Relaxed structures from a DFT study of the reaction N-MoCl4* + N2H4 → N-MoCl3(NHNH2)* + HCl (co-reactant's ligand exchange; following N-H* + MoCl5 → N-MoCl4* + HCl; the grafted Mo is bonded to one N of the surface; one surface proton has also moved) on β-Si3N4(0001) with 6.0 NH2 and 6.0 NH per nm²

They can include metastable forms and reference structures, such as a clean host or a free molecule. Learned potentials proposed many of the starting structures, and made any amorphous part.

A slab (Cl3H47MoN71Si45, net moment 1 μB), relaxed in r2SCAN+rVV10 with the first 60 atoms held:
167
Lattice="13.1581 0 0 -6.5791 11.3953 0 0 0 27.5" pbc="T T F"
H 10.907 0.976 6
H 6.859 1.361 6
H 1.971 1.461 6
H 4.328 4.775 6
H 0.28 5.159 6
H 8.55 5.26 6
H -2.251 8.573 6
H 6.859 8.958 6
H 1.971 9.058 6
H 4.546 1.866 6.36
H -0.657 2.727 6.36
H 9.268 3.005 6.359
H -2.033 5.664 6.36
H 5.922 6.525 6.36
H 2.69 6.803 6.359
H 4.546 9.463 6.36
H -0.657 10.323 6.36
H -3.89 10.602 6.359
N 8.772 0 7.197
Si 10.487 0.212 7.197
Si 7.731 1.378 7.197
Si 1.52 2.207 7.197
N -0.203 2.392 7.197
N 4.609 2.426 7.197
N 8.752 2.779 7.197
N 2.193 3.798 7.197
Si 3.908 4.011 7.197
Si 1.152 5.177 7.197
Si 8.099 6.006 7.197
N -1.97 6.225 7.197
N 6.376 6.19 7.197
N 2.173 6.577 7.197
N -4.386 7.597 7.197
Si -2.672 7.809 7.197
Si 7.731 8.975 7.197
Si 1.52 9.804 7.197
N -0.203 9.989 7.197
N 4.609 10.023 7.197
N -4.406 10.375 7.197
N 4.386 0 8.649
N 10.985 1.02 8.649
N 1.97 1.372 8.649
N 6.782 1.406 8.649
Si 5.059 1.591 8.649
Si -1.152 2.42 8.649
Si 9.251 3.586 8.649
N -2.193 3.798 8.649
N 4.406 4.818 8.649
N 0.203 5.205 8.649
N 8.549 5.171 8.649
Si -1.52 5.39 8.649
Si 5.427 6.218 8.649
Si 2.672 7.384 8.649
N 4.386 7.597 8.649
N -2.173 8.617 8.649
N 1.97 8.969 8.649
N 6.782 9.003 8.649
Si 5.059 9.188 8.649
Si -1.152 10.017 8.649
Si -3.908 11.183 8.649
N 8.774 0 10.121
Si 10.494 0.198 10.104
Si 7.736 1.385 10.102
Si 1.507 2.207 10.105
N -0.22 2.398 10.1
N 4.614 2.411 10.095
N 8.754 2.792 10.091
N 2.19 3.8 10.125
Si 3.915 3.998 10.106
Si 1.166 5.191 10.097
Si 8.085 6.009 10.099
N -1.975 6.209 10.103
N 6.362 6.187 10.098
N 2.181 6.591 10.095
N -4.384 7.599 10.125
Si -2.671 7.807 10.1
Si 7.737 8.989 10.102
Si 1.511 9.805 10.101
N -0.217 9.984 10.093
N 4.621 10.009 10.096
N -4.393 10.385 10.096
Si -1.497 5.335 11.508
N 1.961 8.975 11.548
N 10.989 0.997 11.557
N 1.954 1.375 11.555
N 6.793 1.413 11.551
Si 5.076 1.589 11.561
Si -1.159 2.389 11.567
Si 9.231 3.591 11.554
N 10.957 3.784 11.647
N 4.41 4.798 11.557
N 0.21 5.234 11.558
N 8.56 5.187 11.552
Si 5.412 6.2 11.56
Si 2.674 7.406 11.556
N 4.392 7.596 11.648
N -2.151 8.59 11.562
N 6.799 9.008 11.555
Si 5.079 9.185 11.561
Si -1.147 10.014 11.561
Si -3.909 11.2 11.558
N -2.189 11.392 11.649
N -0.149 2.421 12.937
N 4.575 2.456 12.94
N 8.742 2.72 12.933
N 6.415 6.186 12.945
N 2.177 6.526 12.93
N -0.145 9.998 12.941
N 4.585 10.053 12.944
N -4.396 10.302 12.928
Si 10.483 0.224 13.033
Si 7.718 1.35 13.02
Si 1.546 2.199 13.032
Si 3.908 4.026 13.036
Si 1.18 5.153 13.006
Si 8.099 5.993 13.021
N -2.008 6.212 13.005
Si -2.714 7.899 13.03
Si 7.718 8.953 13.023
Si 1.556 9.8 13.022
N 2.198 3.791 13.139
N 8.775 7.579 13.149
N 2.198 11.394 13.156
H -2.677 5.603 13.533
H 4.177 1.83 13.642
H 9.508 2.661 13.605
H -1.182 6.197 13.637
H 2.901 6.526 13.648
H 4.178 9.422 13.635
H -0.487 10.658 13.64
H -0.563 2.878 13.744
H 6.054 6.816 13.661
H -3.71 10.359 13.676
N 10.877 1.128 14.435
N 6.727 1.264 14.424
N 2.123 1.385 14.433
N 8.767 5.183 14.37
N 0.185 5.282 14.423
N 6.749 8.862 14.438
N 2.153 8.986 14.415
N 4.29 4.907 14.46
N -2.2 8.665 14.458
H 1.74 0.467 14.608
H 6.071 2.007 14.609
H 8.546 4.217 14.552
H -1.218 8.879 14.565
H 6.089 9.605 14.617
H 11.822 1.327 14.726
H 5.256 5.053 14.708
H 1.734 8.098 14.657
H 10.294 0.976 15.245
H 8.985 5.684 15.22
H 2.145 9.567 15.243
H 7.191 0.963 15.27
H 2 1.957 15.263
H 3.727 4.654 15.268
H -2.545 8.246 15.314
H 7.239 8.594 15.281
Mo 0.026 5.274 16.174
Cl -0.195 2.896 16.481
N 2.015 5.117 16.7
H 2.469 6.031 16.68
Cl 0.254 7.606 16.732
Cl -2.255 5.513 16.9
N 1.288 5.056 17.949
H 1.432 4.167 18.41
H 1.427 5.852 18.56

A slab (Cl3H47MoN71Si45, net moment 1 μB), relaxed in r2SCAN+rVV10 with the first 60 atoms held:
167
Lattice="13.1581 0 0 -6.5791 11.3953 0 0 0 27.5" pbc="T T F"
H 10.907 0.976 6
H 6.859 1.361 6
H 1.971 1.461 6
H 4.328 4.775 6
H 0.28 5.159 6
H 8.55 5.26 6
H -2.251 8.573 6
H 6.859 8.958 6
H 1.971 9.058 6
H 4.546 1.866 6.36
H -0.657 2.727 6.36
H 9.268 3.005 6.359
H -2.033 5.664 6.36
H 5.922 6.525 6.36
H 2.69 6.803 6.359
H 4.546 9.463 6.36
H -0.657 10.323 6.36
H -3.89 10.602 6.359
N 8.772 0 7.197
Si 10.487 0.212 7.197
Si 7.731 1.378 7.197
Si 1.52 2.207 7.197
N -0.203 2.392 7.197
N 4.609 2.426 7.197
N 8.752 2.779 7.197
N 2.193 3.798 7.197
Si 3.908 4.011 7.197
Si 1.152 5.177 7.197
Si 8.099 6.006 7.197
N -1.97 6.225 7.197
N 6.376 6.19 7.197
N 2.173 6.577 7.197
N -4.386 7.597 7.197
Si -2.672 7.809 7.197
Si 7.731 8.975 7.197
Si 1.52 9.804 7.197
N -0.203 9.989 7.197
N 4.609 10.023 7.197
N -4.406 10.375 7.197
N 4.386 0 8.649
N 10.985 1.02 8.649
N 1.97 1.372 8.649
N 6.782 1.406 8.649
Si 5.059 1.591 8.649
Si -1.152 2.42 8.649
Si 9.251 3.586 8.649
N -2.193 3.798 8.649
N 4.406 4.818 8.649
N 0.203 5.205 8.649
N 8.549 5.171 8.649
Si -1.52 5.39 8.649
Si 5.427 6.218 8.649
Si 2.672 7.384 8.649
N 4.386 7.597 8.649
N -2.173 8.617 8.649
N 1.97 8.969 8.649
N 6.782 9.003 8.649
Si 5.059 9.188 8.649
Si -1.152 10.017 8.649
Si -3.908 11.183 8.649
Si 10.494 0.197 10.105
Si 7.737 1.385 10.102
Si 1.506 2.208 10.106
N -0.221 2.397 10.099
N 4.614 2.412 10.093
N 8.756 2.792 10.092
N 2.189 3.801 10.125
Si 3.914 3.998 10.104
Si 1.166 5.192 10.098
Si 8.087 6.01 10.099
N -1.974 6.209 10.105
N 6.364 6.187 10.097
N 2.181 6.592 10.097
N -4.384 7.6 10.126
Si -2.67 7.807 10.097
Si 7.735 8.99 10.102
Si 1.511 9.803 10.105
N -0.215 9.988 10.09
N 4.619 10.007 10.096
N -4.395 10.386 10.096
N 2.195 11.394 10.124
Si -1.495 5.338 11.512
N 4.385 0.003 11.644
N 10.988 0.994 11.559
N 1.951 1.378 11.556
N 6.794 1.415 11.552
Si 5.076 1.592 11.56
Si -1.159 2.387 11.567
Si 9.235 3.59 11.556
N 4.415 4.797 11.551
N 0.21 5.237 11.561
N 8.568 5.189 11.552
Si 5.415 6.199 11.559
Si 2.67 7.401 11.563
N 4.39 7.591 11.65
N -2.149 8.599 11.551
N 1.954 8.97 11.556
N 6.796 9.005 11.555
Si 5.075 9.18 11.562
Si -1.149 10.025 11.552
Si -3.914 11.204 11.557
N 10.96 3.786 11.652
N -0.151 2.415 12.937
N 4.577 2.457 12.941
N 8.746 2.722 12.936
N 6.426 6.193 12.941
N 2.171 6.523 12.941
N -0.15 10.028 12.931
N 4.575 10.045 12.943
N -4.406 10.31 12.926
Si 10.481 0.218 13.035
Si 7.721 1.352 13.022
Si 1.544 2.202 13.036
Si 3.913 4.029 13.031
Si 1.175 5.147 13.012
Si 8.109 5.996 13.019
N -1.995 6.232 13.013
Si -2.715 7.92 13.02
Si 7.715 8.957 13.023
Si 1.548 9.798 13.032
N 2.205 3.791 13.131
N -4.378 7.586 13.15
N 2.196 11.391 13.164
H 4.181 1.831 13.642
H 9.514 2.657 13.606
H -2.655 5.624 13.553
H -1.165 6.232 13.631
H 2.909 6.502 13.645
H 4.173 9.417 13.64
H -0.473 10.727 13.603
H -0.55 2.945 13.708
H 6.066 6.826 13.653
H -3.731 10.382 13.682
N 10.883 1.122 14.43
N 6.727 1.267 14.426
N 2.1 1.4 14.448
N 4.315 4.936 14.428
N 0.162 5.135 14.415
N 8.788 5.19 14.373
N -2.197 8.737 14.416
N 6.747 8.861 14.438
H -1.226 9.021 14.446
N 2.097 8.968 14.431
H 6.074 2.014 14.609
H 8.559 4.226 14.559
H 1.754 8.032 14.601
H 6.081 9.599 14.614
H 1.701 0.499 14.667
H 11.829 1.348 14.694
H 5.285 5.09 14.652
H 8.961 5.708 15.223
H 7.199 0.976 15.271
H 10.318 0.975 15.254
H 2.09 1.998 15.269
H 3.769 4.704 15.252
H -2.475 8.298 15.286
H 7.238 8.6 15.282
H 2.019 9.491 15.294
Mo 0.056 5.15 16.169
Cl -1.98 6.294 16.679
Cl -1.077 3.15 16.776
Cl 2.065 4.046 16.801
H -0.359 8.159 16.819
N 0.992 6.733 16.855
H 1.977 6.632 17.074
N 0.598 8.067 17.146
H 0.542 8.17 18.159

A slab (Cl4H48MoN71Si45, net moment 1 μB), relaxed in r2SCAN+rVV10 with the first 60 atoms held:
169
Lattice="13.1581 0 0 -6.5791 11.3953 0 0 0 27.5" pbc="T T F"
H 10.907 0.976 6
H 6.859 1.361 6
H 1.971 1.461 6
H 4.328 4.775 6
H 0.28 5.159 6
H 8.55 5.26 6
H -2.251 8.573 6
H 6.859 8.958 6
H 1.971 9.058 6
H 4.546 1.866 6.36
H -0.657 2.727 6.36
H 9.268 3.005 6.359
H -2.033 5.664 6.36
H 5.922 6.525 6.36
H 2.69 6.803 6.359
H 4.546 9.463 6.36
H -0.657 10.323 6.36
H -3.89 10.602 6.359
N 8.772 0 7.197
Si 10.487 0.212 7.197
Si 7.731 1.378 7.197
Si 1.52 2.207 7.197
N -0.203 2.392 7.197
N 4.609 2.426 7.197
N 8.752 2.779 7.197
N 2.193 3.798 7.197
Si 3.908 4.011 7.197
Si 1.152 5.177 7.197
Si 8.099 6.006 7.197
N -1.97 6.225 7.197
N 6.376 6.19 7.197
N 2.173 6.577 7.197
N -4.386 7.597 7.197
Si -2.672 7.809 7.197
Si 7.731 8.975 7.197
Si 1.52 9.804 7.197
N -0.203 9.989 7.197
N 4.609 10.023 7.197
N -4.406 10.375 7.197
N 4.386 0 8.649
N 10.985 1.02 8.649
N 1.97 1.372 8.649
N 6.782 1.406 8.649
Si 5.059 1.591 8.649
Si -1.152 2.42 8.649
Si 9.251 3.586 8.649
N -2.193 3.798 8.649
N 4.406 4.818 8.649
N 0.203 5.205 8.649
N 8.549 5.171 8.649
Si -1.52 5.39 8.649
Si 5.427 6.218 8.649
Si 2.672 7.384 8.649
N 4.386 7.597 8.649
N -2.173 8.617 8.649
N 1.97 8.969 8.649
N 6.782 9.003 8.649
Si 5.059 9.188 8.649
Si -1.152 10.017 8.649
Si -3.908 11.183 8.649
N 8.774 0 10.12
Si 10.494 0.197 10.102
Si 7.737 1.385 10.101
Si 1.507 2.208 10.106
N -0.22 2.401 10.101
N 4.612 2.411 10.093
N 8.756 2.793 10.091
N 2.189 3.801 10.127
Si 3.914 3.998 10.105
Si 1.164 5.191 10.101
Si 8.087 6.011 10.098
N -1.97 6.209 10.108
N 6.364 6.187 10.095
N 2.178 6.592 10.098
N -4.382 7.6 10.124
Si -2.669 7.807 10.1
Si 7.737 8.99 10.101
Si 1.51 9.805 10.101
N -0.217 9.988 10.091
N 4.62 10.007 10.094
N -4.394 10.387 10.096
N 6.793 1.418 11.549
N 8.568 5.192 11.55
Si -1.494 5.339 11.517
N 1.955 8.972 11.548
N 4.386 0 11.646
N 10.99 0.997 11.553
N 1.951 1.379 11.558
Si 5.075 1.591 11.56
Si -1.16 2.39 11.567
Si 9.234 3.593 11.554
N 4.414 4.796 11.552
N 0.212 5.235 11.574
Si 5.414 6.198 11.558
Si 2.669 7.404 11.562
N 4.388 7.59 11.646
N -2.148 8.595 11.557
N 6.798 9.004 11.552
Si 5.078 9.177 11.556
Si -1.148 10.021 11.555
Si -3.913 11.204 11.559
N 10.959 3.788 11.652
N -0.15 2.427 12.939
N 4.577 2.455 12.941
N 8.745 2.724 12.933
N 6.426 6.197 12.935
N 2.165 6.531 12.945
N -0.146 10.017 12.933
N 4.579 10.044 12.932
N -4.404 10.308 12.926
Si 10.478 0.211 13.02
Si 7.719 1.355 13.017
Si 1.544 2.201 13.04
Si 3.92 4.03 13.036
Si 1.188 5.146 13.018
Si 8.107 5.997 13.018
N -1.99 6.226 13.025
Si -2.713 7.92 13.031
Si 7.716 8.955 13.022
Si 1.553 9.804 13.02
N 8.773 0.002 13.143
N 2.21 3.79 13.139
N -4.376 7.584 13.153
H 4.183 1.831 13.644
H 9.51 2.667 13.606
H -2.651 5.619 13.564
H -1.166 6.248 13.647
H 4.169 9.416 13.625
H -0.474 10.703 13.615
H 2.892 6.532 13.661
H 6.062 6.825 13.65
H -3.726 10.373 13.681
H -0.583 2.858 13.751
N 10.886 1.089 14.424
N 6.731 1.267 14.423
N 2.095 1.394 14.448
N 4.324 4.94 14.425
N 8.771 5.181 14.368
N -2.191 8.727 14.429
N 6.742 8.862 14.433
N 2.153 9.007 14.412
H 8.535 4.219 14.55
N 0.246 5.213 14.499
H -1.215 8.988 14.476
H 6.076 2.011 14.611
H 6.071 9.596 14.606
H 1.708 0.487 14.66
H 11.834 1.269 14.71
H 5.291 5.103 14.653
H 1.796 8.101 14.68
H 10.292 0.986 15.232
H 8.972 5.69 15.218
H 2.201 9.59 15.237
H 7.194 0.962 15.267
H 2.085 1.988 15.273
H 3.766 4.744 15.25
H -2.471 8.287 15.299
H 7.22 8.591 15.28
Mo 0.028 5.158 16.233
Cl -1.077 3.067 16.503
Cl -2.106 6.186 16.609
Cl 2.086 4.019 16.742
Cl 1.02 7.227 16.86
N -0.064 4.98 18.63
H -0.274 4.007 18.838
H -0.882 5.501 18.937
H 1.815 4.827 19.181
H 1.244 6.316 19.237
N 1.019 5.364 19.523

A slab (Cl4H48MoN71Si45, net moment 1 μB), relaxed in r2SCAN+rVV10 with the first 60 atoms held:
169
Lattice="13.1581 0 0 -6.5791 11.3953 0 0 0 27.5" pbc="T T F"
H 10.907 0.976 6
H 6.859 1.361 6
H 1.971 1.461 6
H 4.328 4.775 6
H 0.28 5.159 6
H 8.55 5.26 6
H -2.251 8.573 6
H 6.859 8.958 6
H 1.971 9.058 6
H 4.546 1.866 6.36
H -0.657 2.727 6.36
H 9.268 3.005 6.359
H -2.033 5.664 6.36
H 5.922 6.525 6.36
H 2.69 6.803 6.359
H 4.546 9.463 6.36
H -0.657 10.323 6.36
H -3.89 10.602 6.359
N 8.772 0 7.197
Si 10.487 0.212 7.197
Si 7.731 1.378 7.197
Si 1.52 2.207 7.197
N -0.203 2.392 7.197
N 4.609 2.426 7.197
N 8.752 2.779 7.197
N 2.193 3.798 7.197
Si 3.908 4.011 7.197
Si 1.152 5.177 7.197
Si 8.099 6.006 7.197
N -1.97 6.225 7.197
N 6.376 6.19 7.197
N 2.173 6.577 7.197
N -4.386 7.597 7.197
Si -2.672 7.809 7.197
Si 7.731 8.975 7.197
Si 1.52 9.804 7.197
N -0.203 9.989 7.197
N 4.609 10.023 7.197
N -4.406 10.375 7.197
N 4.386 0 8.649
N 10.985 1.02 8.649
N 1.97 1.372 8.649
N 6.782 1.406 8.649
Si 5.059 1.591 8.649
Si -1.152 2.42 8.649
Si 9.251 3.586 8.649
N -2.193 3.798 8.649
N 4.406 4.818 8.649
N 0.203 5.205 8.649
N 8.549 5.171 8.649
Si -1.52 5.39 8.649
Si 5.427 6.218 8.649
Si 2.672 7.384 8.649
N 4.386 7.597 8.649
N -2.173 8.617 8.649
N 1.97 8.969 8.649
N 6.782 9.003 8.649
Si 5.059 9.188 8.649
Si -1.152 10.017 8.649
Si -3.908 11.183 8.649
N 8.774 0 10.12
Si 10.494 0.197 10.102
Si 7.737 1.385 10.101
Si 1.507 2.208 10.106
N -0.22 2.401 10.101
N 4.612 2.411 10.093
N 8.756 2.793 10.092
N 2.188 3.802 10.126
Si 3.914 3.998 10.104
Si 1.164 5.191 10.102
Si 8.086 6.011 10.097
N -1.97 6.209 10.108
N 6.364 6.187 10.095
N 2.177 6.592 10.098
N -4.382 7.6 10.124
Si -2.669 7.807 10.099
Si 7.737 8.99 10.101
Si 1.511 9.805 10.102
N -0.216 9.988 10.09
N 4.62 10.007 10.094
N -4.395 10.387 10.096
N 6.793 1.418 11.549
N 8.568 5.192 11.549
Si -1.494 5.339 11.517
N 1.955 8.972 11.549
N 4.386 0.001 11.646
N 10.991 0.997 11.553
N 1.951 1.379 11.558
Si 5.075 1.591 11.56
Si -1.16 2.39 11.567
Si 9.234 3.593 11.554
N 4.414 4.796 11.551
N 0.211 5.234 11.575
Si 5.413 6.198 11.558
Si 2.668 7.403 11.563
N 4.388 7.59 11.646
N -2.148 8.596 11.555
N 6.798 9.003 11.552
Si 5.078 9.177 11.556
Si -1.148 10.022 11.554
Si -3.913 11.204 11.558
N 10.959 3.788 11.653
N -0.15 2.427 12.939
N 4.577 2.456 12.941
N 8.745 2.724 12.933
N 6.427 6.197 12.934
N 2.163 6.531 12.946
N -0.145 10.019 12.932
N 4.58 10.043 12.933
N -4.405 10.308 12.926
Si 10.48 0.211 13.021
Si 7.72 1.355 13.017
Si 1.545 2.201 13.039
Si 3.92 4.031 13.036
Si 1.187 5.145 13.02
Si 8.108 5.997 13.017
N -1.989 6.229 13.024
Si -2.714 7.922 13.029
Si 7.716 8.955 13.022
Si 1.553 9.804 13.021
N 8.775 0.002 13.144
N 2.209 3.79 13.139
N -4.376 7.584 13.151
H 4.183 1.831 13.644
H 9.51 2.668 13.606
H -2.65 5.622 13.564
H -1.165 6.252 13.645
H 4.172 9.415 13.627
H -0.474 10.706 13.613
H -0.582 2.862 13.749
H 2.889 6.534 13.663
H 6.063 6.824 13.65
H -3.726 10.372 13.68
N 10.888 1.089 14.425
N 6.731 1.267 14.422
N 2.096 1.394 14.447
N 4.325 4.942 14.424
N 8.772 5.182 14.368
N -2.193 8.737 14.423
N 6.746 8.859 14.435
N 2.149 9.006 14.415
N 0.241 5.213 14.499
H -1.218 8.999 14.469
H 6.075 2.011 14.609
H 8.534 4.22 14.55
H 6.075 9.591 14.613
H 1.71 0.486 14.66
H 11.835 1.271 14.71
H 5.293 5.104 14.651
H 1.79 8.102 14.687
H 10.294 0.984 15.232
H 3.767 4.747 15.249
H 8.97 5.693 15.217
H 2.202 9.591 15.238
H 7.193 0.962 15.267
H 2.09 1.989 15.271
H -2.472 8.301 15.295
H 7.229 8.585 15.28
Mo 0.016 5.164 16.233
Cl -1.118 3.088 16.522
Cl -2.105 6.225 16.592
Cl 2.086 4.019 16.715
Cl 1.032 7.212 16.88
N 0.044 4.897 18.612
H 0.471 3.99 18.78
H -1.774 4.258 19.005
H 0.692 5.576 19.002
H -1.59 5.831 19.206
N -1.154 4.941 19.438

A slab (Cl4H48MoN71Si45, net moment 1 μB), relaxed in r2SCAN+rVV10 with the first 60 atoms held:
169
Lattice="13.1581 0 0 -6.5791 11.3953 0 0 0 27.5" pbc="T T F"
H 10.907 0.976 6
H 6.859 1.361 6
H 1.971 1.461 6
H 4.328 4.775 6
H 0.28 5.159 6
H 8.55 5.26 6
H -2.251 8.573 6
H 6.859 8.958 6
H 1.971 9.058 6
H 4.546 1.866 6.36
H -0.657 2.727 6.36
H 9.268 3.005 6.359
H -2.033 5.664 6.36
H 5.922 6.525 6.36
H 2.69 6.803 6.359
H 4.546 9.463 6.36
H -0.657 10.323 6.36
H -3.89 10.602 6.359
N 8.772 0 7.197
Si 10.487 0.212 7.197
Si 7.731 1.378 7.197
Si 1.52 2.207 7.197
N -0.203 2.392 7.197
N 4.609 2.426 7.197
N 8.752 2.779 7.197
N 2.193 3.798 7.197
Si 3.908 4.011 7.197
Si 1.152 5.177 7.197
Si 8.099 6.006 7.197
N -1.97 6.225 7.197
N 6.376 6.19 7.197
N 2.173 6.577 7.197
N -4.386 7.597 7.197
Si -2.672 7.809 7.197
Si 7.731 8.975 7.197
Si 1.52 9.804 7.197
N -0.203 9.989 7.197
N 4.609 10.023 7.197
N -4.406 10.375 7.197
N 4.386 0 8.649
N 10.985 1.02 8.649
N 1.97 1.372 8.649
N 6.782 1.406 8.649
Si 5.059 1.591 8.649
Si -1.152 2.42 8.649
Si 9.251 3.586 8.649
N -2.193 3.798 8.649
N 4.406 4.818 8.649
N 0.203 5.205 8.649
N 8.549 5.171 8.649
Si -1.52 5.39 8.649
Si 5.427 6.218 8.649
Si 2.672 7.384 8.649
N 4.386 7.597 8.649
N -2.173 8.617 8.649
N 1.97 8.969 8.649
N 6.782 9.003 8.649
Si 5.059 9.188 8.649
Si -1.152 10.017 8.649
Si -3.908 11.183 8.649
N 8.774 0 10.119
Si 10.494 0.197 10.102
Si 7.737 1.386 10.101
Si 1.507 2.208 10.106
N -0.22 2.401 10.101
N 4.612 2.411 10.093
N 8.756 2.793 10.091
N 2.189 3.801 10.127
Si 3.914 3.998 10.105
Si 1.165 5.191 10.101
Si 8.086 6.011 10.098
N -1.97 6.209 10.108
N 6.364 6.187 10.095
N 2.178 6.592 10.098
N -4.382 7.6 10.124
Si -2.669 7.807 10.1
Si 7.737 8.99 10.101
Si 1.51 9.805 10.101
N -0.217 9.988 10.09
N 4.62 10.008 10.094
N -4.395 10.387 10.096
N 6.793 1.418 11.549
N 8.568 5.191 11.549
Si -1.494 5.339 11.517
N 1.955 8.972 11.549
N 4.386 0.001 11.647
N 10.99 0.997 11.553
N 1.951 1.379 11.558
Si 5.075 1.591 11.559
Si -1.16 2.39 11.568
Si 9.234 3.594 11.553
N 4.414 4.796 11.552
N 0.212 5.235 11.575
Si 5.413 6.199 11.557
Si 2.669 7.404 11.563
N 4.388 7.591 11.646
N -2.148 8.595 11.556
N 6.798 9.003 11.552
Si 5.078 9.178 11.556
Si -1.148 10.021 11.555
Si -3.913 11.203 11.559
N 10.959 3.789 11.653
N -0.15 2.427 12.939
N 4.578 2.456 12.941
N 8.745 2.724 12.932
N 6.425 6.197 12.935
N 2.164 6.532 12.945
N -0.145 10.019 12.933
N 4.581 10.044 12.933
N -4.405 10.307 12.926
Si 10.48 0.212 13.021
Si 7.72 1.355 13.016
Si 1.544 2.2 13.039
Si 3.92 4.031 13.035
Si 1.189 5.145 13.017
Si 8.106 5.996 13.017
N -1.989 6.227 13.026
Si -2.714 7.921 13.03
Si 7.716 8.954 13.022
Si 1.553 9.804 13.021
N 8.775 0.002 13.144
N 2.21 3.789 13.138
N -4.376 7.583 13.152
H 4.183 1.83 13.643
H 9.509 2.671 13.606
H -2.647 5.62 13.567
H -1.164 6.252 13.645
H 4.174 9.416 13.627
H -0.472 10.707 13.613
H 2.891 6.533 13.662
H 6.062 6.825 13.65
H -3.726 10.372 13.68
H -0.583 2.856 13.752
N 10.888 1.088 14.425
N 6.73 1.269 14.422
N 2.096 1.394 14.447
N 4.323 4.94 14.425
N 8.766 5.179 14.368
N -2.192 8.733 14.426
N 6.746 8.86 14.435
N 2.152 9.007 14.413
N 0.248 5.209 14.499
H -1.217 8.999 14.466
H 6.074 2.013 14.605
H 8.526 4.218 14.55
H 6.075 9.593 14.611
H 1.708 0.486 14.657
H 11.834 1.274 14.714
H 5.29 5.106 14.652
H 1.792 8.105 14.688
H 10.289 0.995 15.231
H 3.765 4.743 15.25
H 8.967 5.689 15.217
H 2.209 9.594 15.235
H 7.195 0.971 15.268
H 2.084 1.987 15.272
H -2.463 8.288 15.296
H 7.229 8.589 15.28
Mo 0.023 5.152 16.227
Cl -1.075 3.066 16.507
Cl -2.097 6.191 16.569
Cl 2.085 4.006 16.737
Cl 1.032 7.216 16.864
N 0.056 5.011 18.652
H 1.051 5.11 18.833
H -0.212 4.062 18.889
H -0.895 6.73 18.886
N -0.731 5.908 19.458
H -0.176 6.203 20.254
